Relaxed structures: R32 Ni3Se2(10-11) on P63/mcm Zr5Si3(10-10)

8 cells of Ni3Se2(10-11) on 3 of Zr5Si3(10-10), with [1-10-1] along [1-210]; the film is strained by −0.5% and −4.8% in the plane and +2.9% along its normal. The learned potential PET-MAD placed the film on the substrate, for up to three pairs of terminations. DFT then relaxed up to 6 Å on each side of the interface, with the rest of the substrate held and the rest of the film rigid, and the same atoms of each slab alone.

The interface (72 Ni, 48 Se, 36 Si and 60 Zr atoms), relaxed in r2SCAN+rVV10:
216
Lattice="0 7.9853 0 -16.6558 0 0 0 0 38.4" pbc="T T F"
Si -12.49 0.907 6.762
Si -6.938 0.907 6.762
Si -1.386 0.907 6.762
Zr -15.27 1.825 6.764
Zr -9.718 1.825 6.764
Zr -4.166 1.825 6.764
Zr -12.497 6.162 6.763
Zr -6.945 6.162 6.763
Zr -1.393 6.162 6.763
Si -15.273 7.08 6.76
Si -9.721 7.08 6.76
Si -4.169 7.08 6.76
Zr -12.492 2.984 8.419
Zr -6.94 2.984 8.419
Zr -1.388 2.984 8.419
Zr -15.268 5.001 8.418
Zr -9.716 5.001 8.418
Zr -4.164 5.001 8.418
Zr -13.88 0.001 9.033
Zr -11.103 0 9.036
Zr -8.328 0.001 9.033
Zr -5.551 0 9.036
Zr -2.776 0.001 9.033
Zr 0 0 9.036
Si -15.267 2.439 9.357
Si -9.715 2.439 9.357
Si -4.163 2.439 9.357
Si -12.492 5.546 9.357
Si -6.94 5.546 9.357
Si -1.388 5.546 9.357
Si -12.491 1.565 10.914
Si -6.939 1.565 10.914
Si -1.387 1.565 10.914
Si -15.266 6.419 10.913
Si -9.714 6.419 10.913
Si -4.162 6.419 10.913
Zr -13.88 3.994 11.287
Zr -11.103 3.993 11.287
Zr -8.328 3.994 11.287
Zr -5.551 3.993 11.287
Zr -2.776 3.994 11.287
Zr 0.001 3.993 11.287
Zr -15.268 1.014 11.841
Zr -9.716 1.014 11.841
Zr -4.164 1.014 11.841
Zr -12.492 6.972 11.841
Zr -6.94 6.972 11.841
Zr -1.388 6.972 11.841
Zr -12.492 2.027 13.596
Zr -6.94 2.027 13.596
Zr -1.388 2.027 13.596
Si -15.268 3.107 13.596
Si -9.716 3.107 13.596
Si -4.164 3.107 13.596
Si -12.492 4.878 13.596
Si -6.94 4.878 13.596
Si -1.388 4.878 13.596
Zr -15.268 5.958 13.596
Zr -9.716 5.958 13.596
Zr -4.164 5.958 13.596
Zr -15.258 0.967 15.275
Zr -9.72 0.993 15.346
Zr -4.151 0.991 15.306
Zr -12.479 7.004 15.294
Zr -6.926 7.026 15.275
Zr -1.385 7.007 15.336
Zr -13.877 3.971 15.862
Zr -11.099 3.997 15.906
Zr -8.333 3.996 15.897
Zr -5.545 4.021 15.872
Zr -2.771 3.989 15.909
Zr -0.008 4.005 15.889
Si -12.515 1.532 16.307
Si -6.9 1.55 16.281
Si -1.336 1.575 16.346
Si -15.221 6.448 16.285
Si -9.686 6.423 16.344
Si -4.168 6.453 16.31
Si -15.309 2.364 17.632
Si -6.971 5.636 17.645
Si -4.15 2.448 17.7
Si -12.477 5.559 17.658
Si -9.764 2.459 17.769
Si -1.434 5.55 17.75
Zr -2.762 0.019 18.248
Zr -11.1 0.005 18.263
Zr -5.569 0.021 18.298
Zr -8.337 0.077 18.28
Zr -0.007 7.933 18.308
Zr -13.902 7.98 18.333
Zr -6.85 3.056 18.589
Zr -15.171 4.944 18.588
Zr -12.599 2.932 18.708
Zr -4.25 5.075 18.745
Zr -1.46 3.033 18.836
Zr -9.788 4.969 18.838
Ni -4.49 1.954 19.84
Ni -15.144 2.183 19.821
Ni -6.853 5.78 19.842
Ni -12.802 5.979 19.798
Ni -9.417 2.112 19.931
Ni -1.054 5.884 19.909
Se -3.886 7.539 20.566
Se -12.124 0.183 20.654
Ni -6.888 1.67 20.733
Se -3.452 3.743 20.847
Se -7.957 3.912 20.84
Se -16.28 4.009 20.797
Se -11.765 4.178 20.817
Ni -15.211 6.315 20.759
Se -7.91 7.609 20.814
Se -16.222 0.373 20.852
Ni -1.746 7.92 21.352
Ni -10.008 0.045 21.549
Ni -5.709 3.888 21.511
Ni -14.04 4.104 21.474
Ni -14.101 0.234 21.797
Ni -5.807 7.736 21.782
Ni -9.882 4.002 21.985
Ni -1.523 3.982 21.959
Ni -3.732 0.798 22.798
Ni -7.855 0.823 22.916
Ni -12.019 1.012 22.896
Se -5.777 1.902 22.902
Se -1.665 1.859 22.942
Ni -3.612 4.852 22.93
Ni -16.134 5.045 22.926
Se -14.074 6.097 22.922
Se -1.605 6.075 22.914
Ni -16.134 1.08 23.003
Se -9.905 1.934 22.972
Se -14.036 2.211 22.974
Ni -7.828 4.928 22.966
Ni -12.007 5.012 22.963
Se -5.701 5.791 22.998
Se -9.93 6.083 22.996
Se -16.263 3.909 25.004
Se -12.081 3.898 25.038
Se -7.924 3.854 25.039
Se -3.749 3.854 25.047
Se -7.915 7.84 25.043
Se -16.237 7.894 25.034
Se -12.105 7.889 25.025
Se -3.776 7.862 25.007
Ni -15.101 1.935 25.075
Ni -10.961 1.888 25.07
Ni -6.786 1.873 25.051
Ni -2.635 1.857 25.07
Ni -15.107 5.896 25.067
Ni -10.955 5.908 25.089
Ni -6.776 5.853 25.08
Ni -2.628 5.883 25.061
Ni -14.123 3.897 26.13
Ni -9.959 3.897 26.13
Ni -5.795 3.897 26.13
Ni -1.631 3.897 26.13
Ni -14.123 7.889 26.13
Ni -9.959 7.889 26.13
Ni -5.795 7.889 26.13
Ni -1.631 7.889 26.13
Ni -16.187 0.873 27.199
Ni -12.023 0.873 27.199
Ni -7.859 0.873 27.199
Ni -3.695 0.873 27.199
Ni -16.187 4.866 27.199
Ni -12.023 4.866 27.199
Ni -7.859 4.866 27.199
Ni -3.695 4.866 27.199
Se -14.096 1.925 27.274
Se -9.932 1.925 27.274
Se -5.768 1.925 27.274
Se -1.604 1.925 27.274
Se -14.096 5.917 27.274
Se -9.932 5.917 27.274
Se -5.768 5.917 27.274
Se -1.604 5.917 27.274
Ni -15.128 1.85 29.34
Ni -10.964 1.85 29.34
Ni -6.8 1.85 29.34
Ni -2.636 1.85 29.34
Se -16.324 3.815 29.313
Se -12.16 3.815 29.313
Se -7.996 3.815 29.313
Se -3.832 3.815 29.313
Ni -15.128 5.842 29.34
Ni -10.964 5.842 29.34
Ni -6.8 5.842 29.34
Ni -2.636 5.842 29.34
Se -16.324 7.808 29.313
Se -12.16 7.808 29.313
Se -7.996 7.808 29.313
Se -3.832 7.808 29.313
Ni -14.214 3.841 30.465
Ni -10.05 3.841 30.465
Ni -5.886 3.841 30.465
Ni -1.723 3.841 30.465
Ni -14.214 7.833 30.465
Ni -10.05 7.833 30.465
Ni -5.886 7.833 30.465
Ni -1.723 7.833 30.465
Ni -16.34 0.968 31.321
Ni -12.176 0.968 31.321
Ni -8.012 0.968 31.321
Ni -3.848 0.968 31.321
Ni -16.34 4.96 31.321
Ni -12.176 4.96 31.321
Ni -8.012 4.96 31.321
Ni -3.848 4.96 31.321
Se -14.254 1.856 31.707
Se -10.09 1.856 31.707
Se -5.926 1.856 31.707
Se -1.762 1.856 31.707
Se -14.254 5.849 31.707
Se -10.09 5.849 31.707
Se -5.926 5.849 31.707
Se -1.762 5.849 31.707

The strained slab of R32 Ni3Se2(10-11) alone (72 Ni and 48 Se atoms), relaxed in r2SCAN+rVV10:
120
Lattice="0 7.9853 0 -16.6558 0 0 0 0 25.6" pbc="T T F"
Se -16.173 0.111 7.263
Se -12.009 0.11 7.263
Se -7.845 0.11 7.263
Se -3.681 0.111 7.263
Se -16.173 4.103 7.263
Se -12.009 4.103 7.263
Se -7.845 4.103 7.263
Se -3.681 4.103 7.263
Ni -15.163 2.106 7.604
Ni -10.999 2.106 7.604
Ni -6.836 2.106 7.604
Ni -2.671 2.106 7.604
Ni -15.163 6.099 7.604
Ni -10.999 6.098 7.604
Ni -6.836 6.099 7.604
Ni -2.671 6.099 7.604
Ni -14.039 0.065 8.461
Ni -9.876 0.065 8.461
Ni -5.712 0.065 8.461
Ni -1.548 0.066 8.461
Ni -14.039 4.058 8.461
Ni -9.875 4.058 8.461
Ni -5.711 4.058 8.461
Ni -1.547 4.058 8.461
Ni -16.117 0.951 9.56
Ni -11.953 0.951 9.56
Ni -7.79 0.951 9.56
Ni -3.626 0.951 9.56
Se -14.003 2.063 9.637
Se -9.839 2.062 9.637
Se -5.675 2.062 9.637
Se -1.511 2.063 9.637
Ni -16.117 4.944 9.56
Ni -11.954 4.944 9.56
Ni -7.79 4.944 9.56
Ni -3.626 4.943 9.56
Se -14.003 6.055 9.637
Se -9.839 6.055 9.637
Se -5.675 6.055 9.637
Se -1.511 6.055 9.637
Ni -15.097 1.942 11.711
Ni -10.933 1.942 11.711
Ni -6.769 1.942 11.711
Ni -2.606 1.942 11.711
Se -16.227 3.934 11.676
Se -12.063 3.934 11.676
Se -7.899 3.934 11.676
Se -3.736 3.934 11.676
Ni -15.097 5.934 11.711
Ni -10.933 5.934 11.711
Ni -6.769 5.934 11.711
Ni -2.606 5.934 11.711
Se -16.227 7.927 11.676
Se -12.063 7.927 11.676
Se -7.899 7.927 11.676
Se -3.736 7.927 11.676
Ni -14.095 3.949 12.779
Ni -9.931 3.949 12.779
Ni -5.768 3.949 12.779
Ni -1.603 3.949 12.779
Ni -14.095 7.942 12.779
Ni -9.931 7.942 12.779
Ni -5.768 7.942 12.779
Ni -1.603 7.942 12.779
Ni -16.16 0.925 13.849
Ni -11.996 0.925 13.849
Ni -7.832 0.925 13.849
Ni -3.668 0.925 13.849
Ni -16.16 4.918 13.849
Ni -11.996 4.918 13.849
Ni -7.832 4.918 13.849
Ni -3.668 4.918 13.849
Se -14.069 1.977 13.924
Se -9.905 1.977 13.924
Se -5.741 1.977 13.924
Se -1.577 1.977 13.924
Se -14.069 5.969 13.924
Se -9.905 5.969 13.924
Se -5.741 5.969 13.924
Se -1.577 5.969 13.924
Ni -15.101 1.902 15.989
Ni -10.937 1.902 15.989
Ni -6.773 1.902 15.989
Ni -2.609 1.902 15.989
Se -16.297 3.867 15.962
Se -12.133 3.867 15.962
Se -7.969 3.867 15.962
Se -3.805 3.867 15.962
Ni -15.101 5.895 15.989
Ni -10.937 5.895 15.989
Ni -6.773 5.895 15.989
Ni -2.609 5.895 15.989
Se -16.297 7.86 15.962
Se -12.133 7.86 15.962
Se -7.969 7.86 15.962
Se -3.805 7.86 15.962
Ni -14.187 3.893 17.114
Ni -10.023 3.893 17.114
Ni -5.859 3.893 17.114
Ni -1.696 3.893 17.114
Ni -14.187 7.885 17.114
Ni -10.023 7.885 17.114
Ni -5.859 7.885 17.114
Ni -1.696 7.885 17.114
Ni -16.313 1.02 17.97
Ni -12.149 1.02 17.97
Ni -7.985 1.02 17.97
Ni -3.821 1.02 17.97
Ni -16.313 5.012 17.97
Ni -12.149 5.012 17.97
Ni -7.985 5.012 17.97
Ni -3.821 5.012 17.97
Se -14.227 1.909 18.357
Se -10.063 1.909 18.357
Se -5.899 1.909 18.357
Se -1.735 1.909 18.357
Se -14.227 5.901 18.357
Se -10.063 5.901 18.357
Se -5.899 5.901 18.357
Se -1.735 5.901 18.357

The interface (72 Ni, 48 Se, 36 Si and 60 Zr atoms), relaxed in r2SCAN+rVV10:
216
Lattice="0 7.9853 0 -16.6558 0 0 0 0 38.4" pbc="T T F"
Zr -12.494 2.934 6.934
Zr -6.942 2.934 6.934
Zr -1.39 2.934 6.934
Zr -15.27 5.057 6.933
Zr -9.718 5.057 6.933
Zr -4.166 5.057 6.933
Zr -16.653 0.003 7.365
Zr -13.882 0.003 7.362
Zr -11.101 0.003 7.365
Zr -8.33 0.003 7.362
Zr -5.549 0.003 7.365
Zr -2.778 0.003 7.362
Si -15.265 2.45 7.643
Si -9.713 2.45 7.643
Si -4.161 2.45 7.643
Si -12.49 5.539 7.64
Si -6.938 5.539 7.64
Si -1.386 5.539 7.64
Si -12.491 1.529 9.29
Si -6.939 1.529 9.29
Si -1.387 1.529 9.29
Si -15.266 6.458 9.289
Si -9.714 6.458 9.289
Si -4.162 6.458 9.289
Zr -13.88 3.995 9.626
Zr -11.104 3.994 9.627
Zr -8.328 3.995 9.626
Zr -5.552 3.994 9.627
Zr -2.776 3.995 9.626
Zr 0 3.994 9.627
Zr -15.269 1.022 10.207
Zr -9.717 1.022 10.207
Zr -4.165 1.022 10.207
Zr -12.493 6.963 10.205
Zr -6.941 6.963 10.205
Zr -1.39 6.963 10.205
Zr -12.492 2.027 11.949
Zr -6.94 2.027 11.949
Zr -1.388 2.027 11.949
Si -15.268 3.107 11.949
Si -9.716 3.107 11.949
Si -4.164 3.107 11.949
Si -12.492 4.878 11.949
Si -6.94 4.878 11.949
Si -1.388 4.878 11.949
Zr -15.268 5.958 11.949
Zr -9.716 5.958 11.949
Zr -4.164 5.958 11.949
Zr -15.268 1.014 13.705
Zr -9.716 1.014 13.705
Zr -4.164 1.014 13.705
Zr -12.492 6.972 13.705
Zr -6.94 6.972 13.705
Zr -1.388 6.972 13.705
Zr -16.652 3.999 14.289
Zr -13.892 3.991 14.278
Zr -11.117 3.987 14.251
Zr -8.333 3.992 14.26
Zr -5.554 3.992 14.266
Zr -2.771 3.989 14.254
Si -12.524 1.567 14.641
Si -6.951 1.57 14.637
Si -1.364 1.566 14.645
Si -9.706 6.428 14.603
Si -4.17 6.421 14.619
Si -15.271 6.414 14.682
Si -15.266 2.436 16.228
Si -9.732 2.413 16.166
Si -4.149 2.428 16.172
Si -12.523 5.543 16.178
Si -6.951 5.564 16.18
Si -1.392 5.568 16.175
Zr -11.116 -0.001 16.472
Zr -5.578 0.014 16.536
Zr -2.78 0.008 16.496
Zr -8.33 -0.001 16.559
Zr -16.641 7.98 16.603
Zr -13.901 7.97 16.599
Zr -9.79 5.008 17.026
Zr -6.95 2.981 17.145
Zr -4.152 4.994 17.093
Zr -12.462 2.986 17.179
Zr -1.426 3.035 17.168
Zr -15.268 5.004 17.292
Si -12.447 0.773 18.633
Si -1.433 0.874 18.637
Si -9.773 7.138 18.6
Si -4.21 7.151 18.576
Si -6.918 0.813 18.753
Zr -9.816 1.872 18.899
Zr -4.083 1.857 18.899
Zr -12.293 6.026 18.867
Zr -1.652 6.102 18.864
Si -15.163 7.172 18.899
Zr -15.254 1.909 18.995
Zr -6.972 6.166 18.986
Se -8.626 4.132 19.251
Se -5.409 4.029 19.387
Se -0.239 3.961 19.597
Se -13.534 3.9 19.701
Ni -7.109 2.548 20.053
Ni -1.851 2.365 20.277
Ni -4.104 5.726 20.258
Ni -12.226 2.004 20.429
Ni -9.745 5.844 20.431
Ni -16.226 5.971 20.562
Se -0.699 0.066 20.786
Se -9.032 0.055 20.854
Ni -11.456 4.205 20.918
Se -12.851 7.813 20.922
Se -4.517 7.967 20.902
Ni -6.781 0.288 21.113
Ni -2.015 4.693 21.145
Ni -15.099 0.198 21.177
Ni -4.047 3.377 21.207
Ni -9.134 3.315 21.305
Ni -15.015 4.133 21.523
Ni -6.449 4.404 21.532
Ni -2.585 0.474 21.964
Ni -10.916 0.205 22.131
Se -6.805 2.367 22.551
Se -10.979 2.496 22.556
Se -10.861 5.927 22.616
Ni -0.472 1.357 22.723
Se -15.043 2.244 22.713
Se -2.483 2.651 22.71
Ni -12.979 5.084 22.69
Ni -8.684 5.226 22.704
Ni -4.511 5.316 22.703
Se -14.999 6.184 22.69
Se -6.671 6.341 22.679
Ni -13.003 1.242 22.771
Ni -8.865 1.389 22.813
Ni -4.663 1.519 22.761
Ni -0.378 5.192 22.809
Se -2.434 6.257 22.816
Se -13.009 0.181 24.827
Se -8.859 0.2 24.794
Se -4.696 0.248 24.777
Se -0.521 0.21 24.804
Se -13.031 4.185 24.834
Se -8.844 4.2 24.815
Se -4.709 4.226 24.807
Ni -11.884 6.171 24.847
Ni -7.702 6.21 24.837
Ni -16.05 2.206 24.865
Ni -11.888 2.22 24.857
Ni -7.727 2.218 24.881
Ni -3.567 2.253 24.885
Se -0.506 4.192 24.862
Ni -16.017 6.213 24.875
Ni -3.557 6.213 24.888
Ni -15.053 0.228 25.922
Ni -10.889 0.228 25.922
Ni -6.725 0.228 25.922
Ni -2.561 0.228 25.922
Ni -15.053 4.221 25.922
Ni -10.889 4.221 25.922
Ni -6.725 4.221 25.922
Ni -2.561 4.221 25.922
Ni -12.953 1.197 26.992
Ni -8.789 1.197 26.992
Ni -4.625 1.197 26.992
Ni -0.461 1.197 26.992
Ni -12.953 5.189 26.992
Ni -8.789 5.189 26.992
Ni -4.625 5.189 26.992
Ni -0.461 5.189 26.992
Se -15.026 2.248 27.066
Se -10.862 2.248 27.066
Se -6.698 2.248 27.066
Se -2.534 2.248 27.066
Se -15.026 6.241 27.066
Se -10.862 6.241 27.066
Se -6.698 6.241 27.066
Se -2.534 6.241 27.066
Se -13.09 0.146 29.105
Se -8.926 0.146 29.105
Se -4.762 0.146 29.105
Se -0.598 0.146 29.105
Ni -16.058 2.174 29.132
Ni -11.895 2.174 29.132
Ni -7.731 2.174 29.132
Ni -3.567 2.174 29.132
Se -13.09 4.139 29.105
Se -8.926 4.139 29.105
Se -4.762 4.139 29.105
Se -0.598 4.139 29.105
Ni -16.058 6.166 29.132
Ni -11.895 6.166 29.132
Ni -7.731 6.166 29.132
Ni -3.567 6.166 29.132
Ni -15.145 0.172 30.257
Ni -10.981 0.172 30.257
Ni -6.817 0.172 30.257
Ni -2.653 0.172 30.257
Ni -15.145 4.165 30.257
Ni -10.981 4.165 30.257
Ni -6.817 4.165 30.257
Ni -2.653 4.165 30.257
Ni -13.106 1.291 31.113
Ni -8.942 1.291 31.113
Ni -4.778 1.291 31.113
Ni -0.614 1.291 31.113
Ni -13.106 5.284 31.113
Ni -8.942 5.284 31.113
Ni -4.778 5.284 31.113
Ni -0.614 5.284 31.113
Se -15.184 2.18 31.5
Se -11.02 2.18 31.5
Se -6.856 2.18 31.5
Se -2.692 2.18 31.5
Se -15.184 6.173 31.5
Se -11.02 6.173 31.5
Se -6.856 6.173 31.5
Se -2.692 6.173 31.5

The interface (72 Ni, 48 Se, 36 Si and 60 Zr atoms), relaxed in r2SCAN+rVV10:
216
Lattice="0 7.9853 0 -16.6558 0 0 0 0 38.4" pbc="T T F"
Si -15.268 2.424 6.67
Si -9.716 2.424 6.67
Si -4.164 2.424 6.67
Si -12.492 5.566 6.675
Si -6.94 5.566 6.675
Si -1.388 5.566 6.675
Zr -16.651 0.004 7.028
Zr -13.887 0.005 7.032
Zr -11.1 0.004 7.028
Zr -8.335 0.005 7.032
Zr -5.548 0.004 7.028
Zr -2.783 0.005 7.032
Zr -12.492 2.988 7.513
Zr -6.94 2.988 7.513
Zr -1.388 2.988 7.513
Zr -15.273 5.007 7.507
Zr -9.721 5.007 7.507
Zr -4.17 5.007 7.507
Si -12.492 0.918 9.287
Si -6.94 0.918 9.287
Si -1.388 0.918 9.287
Zr -15.269 1.976 9.346
Zr -9.717 1.976 9.346
Zr -4.165 1.976 9.346
Zr -12.494 6.011 9.347
Zr -6.942 6.011 9.347
Zr -1.39 6.011 9.347
Si -15.269 7.067 9.286
Si -9.717 7.067 9.286
Si -4.166 7.067 9.286
Zr -12.495 2.982 11.062
Zr -6.944 2.982 11.062
Zr -1.391 2.982 11.062
Zr -15.269 5.004 11.062
Zr -9.717 5.004 11.062
Zr -4.165 5.004 11.062
Zr -13.88 0 11.611
Zr -11.104 0 11.611
Zr -8.328 0 11.611
Zr -5.552 0 11.611
Zr -2.776 0 11.611
Zr 0 0 11.611
Si -15.268 2.439 11.996
Si -9.716 2.439 11.996
Si -4.164 2.439 11.996
Si -12.492 5.546 11.996
Si -6.94 5.546 11.996
Si -1.388 5.546 11.996
Si -12.492 1.554 13.53
Si -6.94 1.554 13.53
Si -1.388 1.554 13.53
Si -15.268 6.432 13.53
Si -9.716 6.432 13.53
Si -4.164 6.432 13.53
Zr -13.88 3.993 13.916
Zr -11.104 3.993 13.916
Zr -8.328 3.993 13.916
Zr -5.552 3.993 13.916
Zr -2.776 3.993 13.916
Zr 0 3.993 13.916
Zr -15.259 1.023 14.484
Zr -9.715 0.986 14.491
Zr -4.167 1.006 14.488
Zr -12.495 6.975 14.475
Zr -6.927 6.962 14.468
Zr -1.382 6.994 14.473
Zr -9.689 5.952 16.142
Zr -12.461 2.006 16.242
Zr -6.965 2.015 16.182
Zr -1.362 2.033 16.157
Si -9.696 3.057 16.233
Si -4.206 3.111 16.244
Si -6.875 4.848 16.242
Si -12.537 4.878 16.234
Si -1.363 4.936 16.231
Zr -15.29 5.978 16.173
Zr -4.132 5.987 16.223
Si -15.207 3.149 16.256
Zr -6.923 6.957 17.915
Zr -15.249 1.07 17.973
Zr -12.394 6.993 17.971
Zr -4.08 1.054 18.075
Zr -9.729 1.105 18.207
Zr -1.405 6.922 18.168
Zr -11.06 4.039 18.475
Zr -2.734 3.994 18.486
Zr -8.309 3.999 18.562
Zr -16.627 4.061 18.594
Si -6.824 1.547 18.723
Si -1.324 1.607 18.723
Zr -5.542 3.951 18.684
Zr -13.863 4.074 18.689
Si -9.669 6.433 18.692
Si -15.104 6.483 18.7
Si -12.611 1.641 18.919
Si -4.285 6.369 18.88
Ni -6.219 6.026 20.318
Ni -14.53 2.01 20.409
Ni -10.754 2 20.539
Ni -2.401 6.023 20.475
Se -15.83 0.049 20.647
Ni -10.625 5.977 20.633
Se -7.507 7.97 20.633
Se -3.518 0.075 20.688
Ni -2.307 2.051 20.658
Se -11.824 7.925 20.7
Ni -6.455 2.086 20.849
Ni -14.815 5.926 20.828
Se -3.533 3.931 20.947
Se -11.853 4.021 20.931
Se -15.827 3.809 21.04
Se -7.49 4.151 20.995
Ni -1.282 0.033 21.631
Ni -9.598 0.071 21.637
Ni -9.649 4.01 21.731
Ni -1.326 4.099 21.73
Ni -13.811 0.041 21.885
Ni -5.48 0.02 21.889
Ni -13.786 4.009 21.998
Ni -5.474 4.097 21.996
Ni -15.86 1.025 22.901
Ni -11.649 0.975 22.9
Ni -7.533 1.002 22.917
Ni -3.329 1.009 22.907
Se -9.599 2.045 22.947
Se -1.28 2.051 22.938
Se -9.617 6.124 22.938
Se -1.284 6.114 22.944
Ni -15.874 5.042 23.004
Ni -11.671 5.072 22.98
Ni -7.535 5.112 23.038
Ni -3.347 5.078 22.962
Se -13.725 1.99 23.106
Se -5.434 2.027 23.079
Se -13.773 6.083 23.08
Se -5.419 6.115 23.125
Ni -14.831 1.97 25.143
Ni -10.635 1.976 25.084
Ni -6.502 1.97 25.139
Ni -2.31 1.984 25.094
Se -15.96 3.962 25.086
Se -11.767 3.974 25.078
Se -7.63 3.966 25.088
Se -3.438 3.979 25.077
Ni -14.839 5.986 25.149
Ni -10.636 5.984 25.108
Ni -2.31 5.987 25.099
Se -15.972 7.974 25.055
Se -11.769 7.965 25.071
Se -7.646 7.969 25.06
Se -3.444 7.978 25.067
Ni -6.511 5.987 25.167
Ni -13.818 3.991 26.177
Ni -9.654 3.991 26.177
Ni -5.49 3.991 26.177
Ni -1.326 3.991 26.177
Ni -13.818 7.984 26.177
Ni -9.654 7.984 26.177
Ni -5.49 7.984 26.177
Ni -1.326 7.984 26.177
Ni -15.882 0.968 27.247
Ni -11.719 0.968 27.247
Ni -7.554 0.968 27.247
Ni -3.391 0.968 27.247
Ni -15.882 4.96 27.247
Ni -11.719 4.96 27.247
Ni -7.554 4.96 27.247
Ni -3.391 4.96 27.247
Se -13.792 2.019 27.321
Se -9.628 2.019 27.321
Se -5.464 2.019 27.321
Se -1.3 2.019 27.321
Se -13.792 6.012 27.321
Se -9.628 6.012 27.321
Se -5.464 6.012 27.321
Se -1.3 6.012 27.321
Ni -14.824 1.944 29.387
Ni -10.66 1.944 29.387
Ni -6.496 1.944 29.387
Ni -2.332 1.944 29.387
Se -16.019 3.91 29.36
Se -11.855 3.91 29.36
Se -7.691 3.91 29.36
Se -3.527 3.91 29.36
Ni -14.824 5.937 29.387
Ni -10.66 5.937 29.387
Ni -6.496 5.937 29.387
Ni -2.332 5.937 29.387
Se -16.019 7.902 29.36
Se -11.855 7.902 29.36
Se -7.691 7.902 29.36
Se -3.527 7.902 29.36
Ni -13.91 3.935 30.512
Ni -9.746 3.935 30.512
Ni -5.582 3.935 30.512
Ni -1.418 3.935 30.512
Ni -13.91 7.928 30.512
Ni -9.746 7.928 30.512
Ni -5.582 7.928 30.512
Ni -1.418 7.928 30.512
Ni -16.035 1.062 31.368
Ni -11.871 1.062 31.368
Ni -7.707 1.062 31.368
Ni -3.544 1.062 31.368
Ni -16.035 5.055 31.368
Ni -11.871 5.055 31.368
Ni -7.707 5.055 31.368
Ni -3.544 5.055 31.368
Se -13.95 1.951 31.755
Se -9.786 1.951 31.755
Se -5.622 1.951 31.755
Se -1.458 1.951 31.755
Se -13.95 5.944 31.755
Se -9.786 5.944 31.755
Se -5.622 5.944 31.755
Se -1.458 5.944 31.755
